Relaxed structures from a DFT study of these cases:
- MoOCl4 adsorbed on a full inhibitor layer of aniline (bound by aniline → C6H6N* + ½ H2; 4.5 per nm²) on bare TiN(100)
- the reaction [C6H6N]* + MoOCl4 → Cl* + [C6H6N]MoOCl3 at a full inhibitor layer of aniline (bound by aniline → C6H6N* + ½ H2; 4.5 per nm²) on bare TiN(100)
- the reaction MoOCl4 → MoOCl3* + Cl* at a full inhibitor layer of aniline (bound by aniline → C6H6N* + ½ H2; 4.5 per nm²) on bare TiN(100)
- MoOCl4 adsorbed on a full inhibitor layer of aniline (bound by aniline → C6H6N* + ½ H2; 4.5 per nm²), less one molecule per cell, on bare TiN(100)
- the reaction MoOCl4 → MoOCl3* + Cl* at a full inhibitor layer of aniline (bound by aniline → C6H6N* + ½ H2; 4.5 per nm²), less one molecule per cell, on bare TiN(100)

They can include metastable forms and reference structures, such as a clean host or a free molecule. Learned potentials proposed many of the starting structures, and made any amorphous part.

A slab (C42Cl4H42MoN87OTi80), relaxed in r2SCAN+rVV10 with the first 80 atoms held:
257
Lattice="13.3585 0 0 0 13.3585 0 0 0 27.5" pbc="T T F"
N 0 0 6
N 6.679 0 6
Ti 4.676 0.668 6
Ti 11.355 0.668 6
N 2.672 1.336 6
N 9.351 1.336 6
Ti 0.668 2.004 6
Ti 7.347 2.004 6
N 5.343 2.672 6
N 12.023 2.672 6
Ti 3.34 3.34 6
Ti 10.019 3.34 6
N 1.336 4.008 6
N 8.015 4.008 6
Ti 6.011 4.676 6
Ti 12.691 4.676 6
N 4.008 5.343 6
N 10.687 5.343 6
Ti 2.004 6.011 6
Ti 8.683 6.011 6
N 0 6.679 6
N 6.679 6.679 6
Ti 4.676 7.347 6
Ti 11.355 7.347 6
N 2.672 8.015 6
N 9.351 8.015 6
Ti 0.668 8.683 6
Ti 7.347 8.683 6
N 5.343 9.351 6
N 12.023 9.351 6
Ti 3.34 10.019 6
Ti 10.019 10.019 6
N 1.336 10.687 6
N 8.015 10.687 6
Ti 6.011 11.355 6
Ti 12.691 11.355 6
N 4.008 12.023 6
N 10.687 12.023 6
Ti 2.004 12.691 6
Ti 8.683 12.691 6
Ti 0 0 8.112
Ti 6.679 0 8.112
N 4.676 0.668 8.112
N 11.355 0.668 8.112
Ti 2.672 1.336 8.112
Ti 9.351 1.336 8.112
N 0.668 2.004 8.112
N 7.347 2.004 8.112
Ti 5.343 2.672 8.112
Ti 12.023 2.672 8.112
N 3.34 3.34 8.112
N 10.019 3.34 8.112
Ti 1.336 4.008 8.112
Ti 8.015 4.008 8.112
N 6.011 4.676 8.112
N 12.691 4.676 8.112
Ti 4.008 5.343 8.112
Ti 10.687 5.343 8.112
N 2.004 6.011 8.112
N 8.683 6.011 8.112
Ti 0 6.679 8.112
Ti 6.679 6.679 8.112
N 4.676 7.347 8.112
N 11.355 7.347 8.112
Ti 2.672 8.015 8.112
Ti 9.351 8.015 8.112
N 0.668 8.683 8.112
N 7.347 8.683 8.112
Ti 5.343 9.351 8.112
Ti 12.023 9.351 8.112
N 3.34 10.019 8.112
N 10.019 10.019 8.112
Ti 1.336 10.687 8.112
Ti 8.015 10.687 8.112
N 6.011 11.355 8.112
N 12.691 11.355 8.112
Ti 4.008 12.023 8.112
Ti 10.687 12.023 8.112
N 2.004 12.691 8.112
N 8.683 12.691 8.112
N 0.002 0.006 10.24
Ti 4.707 0.655 10.22
N 2.676 1.332 10.246
Ti 0.659 2.03 10.225
Ti 7.361 1.997 10.243
Ti 10 3.334 10.246
Ti 3.317 3.356 10.223
Ti 6.052 4.676 10.225
Ti 12.73 4.686 10.224
N 4.009 5.341 10.243
N 10.684 5.342 10.249
Ti 1.962 6 10.219
Ti 8.635 5.997 10.214
N 6.679 6.677 10.247
Ti 4.714 7.32 10.215
Ti 11.381 7.334 10.217
N 2.682 8.006 10.233
N 9.357 8.009 10.246
Ti 0.673 8.686 10.217
Ti 7.346 8.671 10.215
N 5.336 9.359 10.238
N 12.012 9.354 10.235
Ti 3.31 10.032 10.22
Ti 9.983 10.053 10.214
N 1.336 10.683 10.243
Ti 6.057 11.371 10.21
Ti 12.715 11.356 10.214
N 4.007 12.023 10.243
Ti 1.964 12.679 10.217
N 6.682 0.005 10.259
Ti 11.36 0.647 10.334
N 9.357 1.332 10.278
N 5.342 2.675 10.254
N 12.015 2.676 10.268
N 1.341 4.008 10.253
N 8.019 3.999 10.258
N -0.001 6.687 10.259
N 8.012 10.687 10.251
N 10.686 12.028 10.275
Ti 8.665 12.702 10.251
Ti 2.677 1.353 12.231
Ti 4.015 5.339 12.241
Ti 10.68 5.368 12.223
Ti 2.675 8.022 12.206
Ti 9.334 8.014 12.235
Ti 5.349 9.345 12.217
Ti 12.03 9.333 12.211
Ti 3.992 12.018 12.228
N 4.652 0.664 12.338
N 0.689 2.023 12.295
N 7.328 2.003 12.316
Ti 5.349 2.656 12.254
N 3.365 3.329 12.335
N 10.018 3.366 12.332
N 5.998 4.673 12.318
N 12.686 4.715 12.336
N 2.024 6.024 12.318
N 8.689 6.03 12.345
N 4.667 7.362 12.31
N 11.333 7.353 12.339
N 0.683 8.683 12.282
N 7.346 8.664 12.272
N 10.001 9.981 12.283
N 5.978 11.345 12.306
N 12.705 11.318 12.273
N 2.04 12.693 12.302
N 8.675 12.679 12.321
N 11.365 0.672 12.361
Ti 9.329 1.336 12.398
Ti 12.064 2.731 12.366
N 3.339 10.015 12.359
Ti 13.349 13.331 12.424
Ti 6.639 6.705 12.549
Ti 13.346 6.705 12.527
Ti 8 10.658 12.516
Ti 10.693 11.993 12.454
Ti 1.392 4.03 12.553
Ti 7.997 4.031 12.553
Ti 1.357 10.666 12.564
Ti 6.616 13.337 12.572
H 3.864 6.614 14.321
H 1.882 1.467 14.363
H 5.37 3.573 14.437
N 7.732 10.442 14.439
O 0.016 13.265 14.35
Mo 11.596 0.362 14.485
N 8.029 3.973 14.502
N 1.477 4.097 14.496
N 6.554 6.743 14.49
N 0.097 7.097 14.484
H 9.868 8.819 14.468
N 1.196 10.711 14.494
N 6.609 13.292 14.481
H 7.57 0.256 14.635
H 0.665 7.922 14.659
H 0.464 11.407 14.657
Cl 12.09 2.696 14.756
H 8.98 4.1 14.844
H 1.257 5.039 14.811
H 11.721 5.13 14.76
H 7.018 11.089 14.763
Cl 10.785 11.513 14.802
Cl 9.324 1.266 14.854
H 7.489 6.861 14.88
H 3.387 9.233 14.923
H 4.08 12.587 15.037
C 4.281 6.36 15.29
C 1.865 1.872 15.371
C 5.86 3.268 15.362
C 9.23 8.759 15.351
C 7.231 3.524 15.53
C 5.667 6.458 15.502
C 8.108 9.604 15.454
C 1.603 3.236 15.561
C 12.003 5.591 15.7
C 12.919 6.651 15.672
C 1.683 10.294 15.712
C 6.1 12.951 15.713
C 2.838 9.501 15.822
C 4.764 12.566 15.886
H 2.352 6.096 16.15
H 2.036 13.289 16.217
H 4.023 2.644 16.255
C 3.416 6.08 16.335
C 1.922 0.984 16.427
C 5.08 2.809 16.411
H 10.555 7.415 16.35
C 9.663 8.015 16.441
C 7.4 9.603 16.673
H 7.988 13.229 16.72
C 7.775 3.296 16.81
C 6.132 6.24 16.813
H 6.511 10.217 16.761
H 0.133 11.301 16.831
C 6.947 12.954 16.842
Cl 11.795 0.309 16.882
C 1.402 3.665 16.887
H 10.859 4.234 16.89
C 11.518 5.093 16.899
C 13.296 7.225 16.902
H 0.645 8.046 16.908
C 1.019 10.675 16.898
H 8.834 3.473 16.964
H 7.197 6.297 16.998
H 1.123 4.694 17.075
H 4.224 8.53 17.126
C 3.313 9.113 17.065
C 4.296 12.215 17.143
H 3.265 11.922 17.266
C 3.891 5.851 17.617
C 1.775 1.434 17.731
C 5.638 2.586 17.663
C 8.988 8.074 17.653
C 5.263 5.934 17.843
C 7.845 8.866 17.754
C 1.505 2.782 17.947
C 6.993 2.837 17.853
C 11.894 5.669 18.107
C 12.781 6.745 18.094
C 1.49 10.258 18.133
C 6.467 12.606 18.089
C 2.637 9.472 18.227
C 5.136 12.233 18.25
H 3.206 5.621 18.423
H 5.019 2.218 18.472
H 9.349 7.505 18.501
H 1.817 0.735 18.558
H 7.287 8.904 18.683
H 7.45 2.66 18.82
H 5.663 5.75 18.834
H 7.142 12.615 18.937
H 1.339 3.148 18.955
H 11.515 5.276 19.043
H 13.088 7.211 19.024
H 0.955 10.556 19.028
H 3.012 9.155 19.194
H 4.751 11.953 19.223

A slab (C42Cl4H42MoN87OTi80), relaxed in r2SCAN+rVV10 with the first 80 atoms held:
257
Lattice="13.3585 0 0 0 13.3585 0 0 0 27.5" pbc="T T F"
N 0 0 6
N 6.679 0 6
Ti 4.676 0.668 6
Ti 11.355 0.668 6
N 2.672 1.336 6
N 9.351 1.336 6
Ti 0.668 2.004 6
Ti 7.347 2.004 6
N 5.343 2.672 6
N 12.023 2.672 6
Ti 3.34 3.34 6
Ti 10.019 3.34 6
N 1.336 4.008 6
N 8.015 4.008 6
Ti 6.011 4.676 6
Ti 12.691 4.676 6
N 4.008 5.343 6
N 10.687 5.343 6
Ti 2.004 6.011 6
Ti 8.683 6.011 6
N 0 6.679 6
N 6.679 6.679 6
Ti 4.676 7.347 6
Ti 11.355 7.347 6
N 2.672 8.015 6
N 9.351 8.015 6
Ti 0.668 8.683 6
Ti 7.347 8.683 6
N 5.343 9.351 6
N 12.023 9.351 6
Ti 3.34 10.019 6
Ti 10.019 10.019 6
N 1.336 10.687 6
N 8.015 10.687 6
Ti 6.011 11.355 6
Ti 12.691 11.355 6
N 4.008 12.023 6
N 10.687 12.023 6
Ti 2.004 12.691 6
Ti 8.683 12.691 6
Ti 0 0 8.112
Ti 6.679 0 8.112
N 4.676 0.668 8.112
N 11.355 0.668 8.112
Ti 2.672 1.336 8.112
Ti 9.351 1.336 8.112
N 0.668 2.004 8.112
N 7.347 2.004 8.112
Ti 5.343 2.672 8.112
Ti 12.023 2.672 8.112
N 3.34 3.34 8.112
N 10.019 3.34 8.112
Ti 1.336 4.008 8.112
Ti 8.015 4.008 8.112
N 6.011 4.676 8.112
N 12.691 4.676 8.112
Ti 4.008 5.343 8.112
Ti 10.687 5.343 8.112
N 2.004 6.011 8.112
N 8.683 6.011 8.112
Ti 0 6.679 8.112
Ti 6.679 6.679 8.112
N 4.676 7.347 8.112
N 11.355 7.347 8.112
Ti 2.672 8.015 8.112
Ti 9.351 8.015 8.112
N 0.668 8.683 8.112
N 7.347 8.683 8.112
Ti 5.343 9.351 8.112
Ti 12.023 9.351 8.112
N 3.34 10.019 8.112
N 10.019 10.019 8.112
Ti 1.336 10.687 8.112
Ti 8.015 10.687 8.112
N 6.011 11.355 8.112
N 12.691 11.355 8.112
Ti 4.008 12.023 8.112
Ti 10.687 12.023 8.112
N 2.004 12.691 8.112
N 8.683 12.691 8.112
N 13.354 -0.001 10.233
Ti 4.693 0.654 10.207
N 2.668 1.334 10.241
Ti 0.65 2.029 10.221
Ti 7.364 1.992 10.238
N 5.34 2.677 10.236
Ti 10.001 3.328 10.236
Ti 3.303 3.354 10.215
Ti 6.052 4.684 10.22
Ti 12.722 4.67 10.24
N 4.01 5.345 10.237
Ti 1.962 6.014 10.222
Ti 8.639 5.998 10.227
Ti 4.72 7.328 10.226
Ti 11.409 7.356 10.218
N 2.679 8.011 10.243
N 9.361 8.003 10.244
Ti 0.658 8.698 10.228
Ti 7.351 8.693 10.233
N 5.339 9.36 10.24
Ti 3.311 10.034 10.218
Ti 10.007 10.026 10.206
N 1.34 10.683 10.246
N 8.019 10.681 10.243
Ti 12.719 11.327 10.22
Ti 6.059 11.364 10.213
N 4.006 12.022 10.238
Ti 1.964 12.69 10.211
Ti 8.65 12.686 10.231
N 6.674 0.003 10.25
N 9.351 1.324 10.27
N 12.012 2.674 10.279
N 1.337 4.013 10.257
N 8.018 4 10.262
N 10.686 5.346 10.256
N 0.005 6.684 10.257
N 6.685 6.687 10.259
N 12.021 9.35 10.264
N 10.693 12.029 10.275
Ti 11.361 0.672 10.37
Ti 5.353 2.66 12.211
Ti 4.021 5.343 12.235
Ti 10.682 5.356 12.235
Ti 2.683 8.033 12.217
Ti 9.353 8.031 12.22
Ti 5.36 9.359 12.226
Ti 3.978 12.026 12.22
N 4.636 0.676 12.289
Ti 2.666 1.344 12.28
N 0.695 2.013 12.272
N 7.308 1.982 12.328
N 3.362 3.358 12.294
N 10.001 3.35 12.298
N 6.002 4.66 12.326
N 12.693 4.709 12.312
N 2.026 6.033 12.341
N 11.358 7.343 12.303
N 4.671 7.366 12.329
N 0.693 8.691 12.328
N 3.36 10.011 12.341
N 10.012 9.987 12.257
N 12.688 11.341 12.269
N 5.997 11.352 12.32
Ti 10.674 11.929 12.306
N 2.03 12.692 12.297
N 8.667 12.665 12.27
Ti 0.025 0.008 12.403
N 11.366 0.647 12.373
Ti 9.294 1.324 12.392
N 8.693 6.031 12.362
N 7.358 8.708 12.35
Ti 12.022 2.691 12.49
Ti 1.374 4.011 12.507
Ti 6.653 6.688 12.527
Ti 12.042 9.342 12.484
Ti 7.999 4.017 12.557
Ti 13.355 6.675 12.556
Ti 1.368 10.683 12.586
Ti 8.038 10.68 12.608
Ti 6.591 13.313 12.562
H 3.452 2.068 14.105
H 3.854 6.234 14.26
O 13.315 13.295 14.331
Mo 11.679 0.755 14.391
H 10.723 6.503 14.392
N 1.389 3.747 14.461
N 8.152 3.874 14.501
N 6.542 6.62 14.491
N 0.031 6.659 14.514
N 1.345 10.85 14.485
N 8.349 10.923 14.49
N 6.39 13.301 14.492
H 4.994 10.981 14.581
H 0.854 11.745 14.626
H 8.417 11.94 14.571
H 5.511 3.411 14.652
H 9.144 3.916 14.738
Cl 11.75 9.528 14.723
H 6.702 0.859 14.818
Cl 9.25 0.975 14.799
C 2.698 1.727 14.813
Cl 11.658 3.098 14.88
H 0.731 4.358 14.942
H 7.483 6.628 14.879
H 0.931 6.951 14.892
H 2.881 8.73 15.046
C 1.739 2.679 15.243
C 4.293 6.002 15.227
H 3.767 13.277 15.234
C 11.149 6.202 15.345
H 7.721 8.51 15.419
C 5.649 6.289 15.479
C 12.534 6.341 15.544
C 5.429 11.296 15.526
C 2.992 0.595 15.571
C 6.07 3.178 15.559
C 7.45 3.443 15.602
C 6.142 12.504 15.598
C 1.457 10.215 15.696
C 8.738 10.37 15.7
C 2.277 9.095 15.878
H 2.433 5.293 15.978
C 8.387 9.068 16.067
C 3.455 5.538 16.23
H 9.25 5.722 16.189
H 9.77 12.153 16.324
C 10.312 5.82 16.379
C 1.164 2.47 16.511
H 4.322 2.575 16.632
H 4.755 9.551 16.556
C 5.283 10.49 16.642
C 9.498 11.141 16.592
C 5.387 2.754 16.688
H 0.086 11.566 16.664
C 2.361 0.375 16.782
Cl 11.736 0.372 16.787
C 8.113 3.233 16.83
C 13.023 6.126 16.847
C 6.074 6.175 16.819
C 0.741 10.712 16.804
H 7.216 0.447 16.922
H 0.443 3.188 16.887
H 9.188 3.371 16.872
C 6.65 12.887 16.85
H 0.719 6.287 17.043
H 7.108 6.396 17.049
C 2.411 8.524 17.136
C 1.471 1.343 17.253
H 3.092 7.697 17.273
C 8.829 8.553 17.278
H 2.583 12.849 17.363
C 3.908 5.397 17.533
C 10.816 5.565 17.647
H 8.556 7.551 17.574
C 5.225 5.748 17.82
C 9.947 10.612 17.785
C 6.051 2.588 17.898
C 12.178 5.739 17.874
C 5.803 10.878 17.873
C 7.42 2.827 17.957
C 0.859 10.115 18.044
C 6.476 12.089 17.969
C 9.622 9.306 18.135
H 0.986 1.203 18.211
C 1.704 9.022 18.223
H 3.248 5.025 18.307
H 10.156 5.256 18.449
H 10.561 11.227 18.433
H 5.687 10.238 18.738
H 5.507 2.259 18.774
H 5.606 5.655 18.831
H 7.963 2.672 18.883
H 12.589 5.574 18.863
H 0.29 10.51 18.878
H 6.898 12.407 18.915
H 9.973 8.877 19.065
H 1.818 8.566 19.199

A slab (C42Cl4H42MoN87OTi80, net moment 0.9 μB), relaxed in r2SCAN+rVV10 with the first 80 atoms held:
257
Lattice="13.3585 0 0 0 13.3585 0 0 0 27.5" pbc="T T F"
N 0 0 6
N 6.679 0 6
Ti 4.676 0.668 6
Ti 11.355 0.668 6
N 2.672 1.336 6
N 9.351 1.336 6
Ti 0.668 2.004 6
Ti 7.347 2.004 6
N 5.343 2.672 6
N 12.023 2.672 6
Ti 3.34 3.34 6
Ti 10.019 3.34 6
N 1.336 4.008 6
N 8.015 4.008 6
Ti 6.011 4.676 6
Ti 12.691 4.676 6
N 4.008 5.343 6
N 10.687 5.343 6
Ti 2.004 6.011 6
Ti 8.683 6.011 6
N 0 6.679 6
N 6.679 6.679 6
Ti 4.676 7.347 6
Ti 11.355 7.347 6
N 2.672 8.015 6
N 9.351 8.015 6
Ti 0.668 8.683 6
Ti 7.347 8.683 6
N 5.343 9.351 6
N 12.023 9.351 6
Ti 3.34 10.019 6
Ti 10.019 10.019 6
N 1.336 10.687 6
N 8.015 10.687 6
Ti 6.011 11.355 6
Ti 12.691 11.355 6
N 4.008 12.023 6
N 10.687 12.023 6
Ti 2.004 12.691 6
Ti 8.683 12.691 6
Ti 0 0 8.112
Ti 6.679 0 8.112
N 4.676 0.668 8.112
N 11.355 0.668 8.112
Ti 2.672 1.336 8.112
Ti 9.351 1.336 8.112
N 0.668 2.004 8.112
N 7.347 2.004 8.112
Ti 5.343 2.672 8.112
Ti 12.023 2.672 8.112
N 3.34 3.34 8.112
N 10.019 3.34 8.112
Ti 1.336 4.008 8.112
Ti 8.015 4.008 8.112
N 6.011 4.676 8.112
N 12.691 4.676 8.112
Ti 4.008 5.343 8.112
Ti 10.687 5.343 8.112
N 2.004 6.011 8.112
N 8.683 6.011 8.112
Ti 0 6.679 8.112
Ti 6.679 6.679 8.112
N 4.676 7.347 8.112
N 11.355 7.347 8.112
Ti 2.672 8.015 8.112
Ti 9.351 8.015 8.112
N 0.668 8.683 8.112
N 7.347 8.683 8.112
Ti 5.343 9.351 8.112
Ti 12.023 9.351 8.112
N 3.34 10.019 8.112
N 10.019 10.019 8.112
Ti 1.336 10.687 8.112
Ti 8.015 10.687 8.112
N 6.011 11.355 8.112
N 12.691 11.355 8.112
Ti 4.008 12.023 8.112
Ti 10.687 12.023 8.112
N 2.004 12.691 8.112
N 8.683 12.691 8.112
N 13.355 0 10.238
Ti 4.693 0.654 10.208
N 2.669 1.334 10.241
Ti 0.655 2.026 10.222
Ti 7.361 1.993 10.236
N 5.34 2.678 10.235
Ti 9.996 3.33 10.234
Ti 3.304 3.353 10.216
Ti 6.053 4.684 10.221
Ti 12.724 4.671 10.237
N 4.01 5.345 10.237
Ti 1.964 6.014 10.223
Ti 8.639 6.001 10.229
Ti 4.721 7.328 10.227
Ti 11.409 7.358 10.217
N 2.679 8.011 10.243
N 9.361 8.003 10.242
Ti 0.658 8.697 10.229
Ti 7.351 8.695 10.233
N 5.339 9.36 10.24
Ti 3.311 10.033 10.219
Ti 10.007 10.022 10.204
N 1.341 10.683 10.247
N 8.019 10.681 10.242
Ti 12.724 11.325 10.219
Ti 6.058 11.364 10.213
N 4.004 12.023 10.239
Ti 1.962 12.692 10.212
Ti 8.643 12.687 10.229
N 6.672 0.004 10.251
Ti 11.368 0.683 10.347
N 9.352 1.325 10.27
N 12.011 2.676 10.278
N 1.338 4.012 10.258
N 8.017 4.001 10.262
N 10.686 5.347 10.254
N 0.005 6.684 10.256
N 6.685 6.687 10.259
N 12.022 9.351 10.263
N 10.692 12.03 10.269
Ti 5.353 2.66 12.211
Ti 4.022 5.343 12.236
Ti 10.683 5.357 12.233
Ti 2.683 8.032 12.217
Ti 9.354 8.035 12.219
Ti 5.361 9.359 12.226
Ti 3.979 12.025 12.221
N 4.637 0.675 12.291
Ti 2.666 1.341 12.279
N 0.689 2.01 12.279
N 7.31 1.982 12.33
N 3.362 3.357 12.293
N 10.003 3.351 12.299
N 6.003 4.66 12.327
N 12.692 4.706 12.305
N 2.027 6.032 12.341
N 11.358 7.346 12.303
N 4.672 7.365 12.331
N 0.693 8.691 12.326
N 3.36 10.011 12.341
N 10.018 10 12.26
N 12.687 11.344 12.266
N 5.997 11.351 12.322
Ti 10.677 11.938 12.264
N 2.028 12.694 12.3
N 8.669 12.664 12.269
Ti 0.017 0.011 12.426
N 11.355 0.646 12.371
Ti 9.294 1.33 12.383
N 8.695 6.033 12.361
N 7.359 8.709 12.35
Ti 12.016 2.688 12.459
Ti 1.376 4.01 12.506
Ti 6.655 6.687 12.525
Ti 12.04 9.343 12.489
Ti 8.002 4.016 12.555
Ti 13.356 6.673 12.551
Ti 1.37 10.683 12.582
Ti 8.042 10.681 12.616
Ti 6.592 13.313 12.56
H 3.461 2.054 14.101
H 3.865 6.223 14.27
Mo 11.691 0.751 14.447
H 10.726 6.496 14.389
O 13.319 13.259 14.352
N 1.414 3.754 14.461
N 8.169 3.864 14.501
N 0.035 6.648 14.51
N 6.553 6.616 14.49
N 1.354 10.838 14.483
N 8.341 10.905 14.499
N 6.397 13.303 14.492
H 4.981 10.995 14.592
H 0.862 11.731 14.63
H 8.411 11.923 14.575
H 5.53 3.397 14.659
H 9.16 3.914 14.736
Cl 11.762 9.506 14.73
H 6.71 0.862 14.816
Cl 9.266 0.937 14.802
C 2.709 1.726 14.817
Cl 11.717 3.09 14.861
H 0.765 4.375 14.943
H 7.495 6.632 14.875
H 0.937 6.936 14.887
H 2.891 8.712 15.025
C 1.761 2.689 15.247
C 4.31 5.988 15.234
H 3.764 13.268 15.24
C 11.153 6.192 15.341
C 5.667 6.278 15.48
C 12.538 6.33 15.539
H 7.694 8.508 15.456
C 5.426 11.307 15.533
C 2.998 0.596 15.579
C 6.09 3.164 15.564
C 7.471 3.429 15.603
C 6.151 12.508 15.6
C 1.476 10.2 15.69
C 8.738 10.357 15.71
C 2.293 9.076 15.863
H 2.455 5.277 15.995
C 8.375 9.063 16.091
C 3.478 5.521 16.241
H 9.253 5.717 16.187
H 9.795 12.132 16.311
C 10.317 5.812 16.375
C 1.196 2.492 16.522
H 4.346 2.559 16.641
H 4.741 9.57 16.57
C 9.518 11.124 16.587
C 5.411 2.738 16.695
C 5.281 10.503 16.652
H 0.118 11.552 16.674
C 2.375 0.389 16.796
Cl 11.759 0.394 16.824
C 8.138 3.217 16.829
C 13.028 6.115 16.843
C 6.099 6.16 16.818
C 0.771 10.695 16.806
C 6.672 12.886 16.848
H 7.248 0.441 16.915
H 0.485 3.22 16.898
H 9.212 3.356 16.869
H 0.724 6.277 17.039
H 7.134 6.379 17.043
C 2.438 8.502 17.118
H 3.119 7.674 17.248
C 1.499 1.368 17.269
C 8.826 8.552 17.301
H 2.595 12.864 17.382
C 3.938 5.378 17.541
C 10.821 5.556 17.644
H 8.542 7.555 17.609
C 5.256 5.731 17.823
C 9.975 10.6 17.779
C 6.079 2.573 17.903
C 12.183 5.729 17.87
C 5.814 10.886 17.878
C 7.448 2.812 17.958
C 0.899 10.095 18.044
C 6.5 12.09 17.968
C 9.637 9.3 18.143
H 1.023 1.239 18.233
C 1.742 9 18.213
H 3.281 5.005 18.318
H 10.16 5.249 18.446
H 10.603 11.212 18.415
H 5.698 10.247 18.744
H 5.537 2.243 18.781
H 5.642 5.636 18.831
H 7.993 2.657 18.883
H 12.594 5.564 18.859
H 0.339 10.49 18.885
H 6.934 12.404 18.911
H 9.995 8.874 19.073
H 1.863 8.541 19.187
